Relaxed crystal structures

BaHfSi3O9 (P-6c2), relaxed in r2SCAN:
{"group": "P-6c2", "cell": {"a": 6.772, "c": 10.021}, "sites": [["Ba", "2a", 0, 0, 0], ["Hf", "2c", "1/3", "2/3", 0], ["Si", "6k", 0.4443, 0.0529, 0.25], ["O", "6k", 0.4202, 0.2827, 0.25], ["O", "12l", 0.0869, 0.4081, 0.1165]]}

Ca4HfZrO8 (Pbam), relaxed in r2SCAN:
{"group": "Pbam", "cell": {"a": 5.713, "b": 9.85, "c": 6.552}, "sites": [["Ca", "8i", 0.0668, 0.3196, 0.2492], ["Hf", "2a", 0, 0, 0], ["Zr", "2b", 0, 0, 0.5], ["O", "8i", 0.2285, 0.0442, 0.248], ["O", "4g", 0.1375, 0.8063, 0], ["O", "4h", 0.1392, 0.8056, 0.5]]}
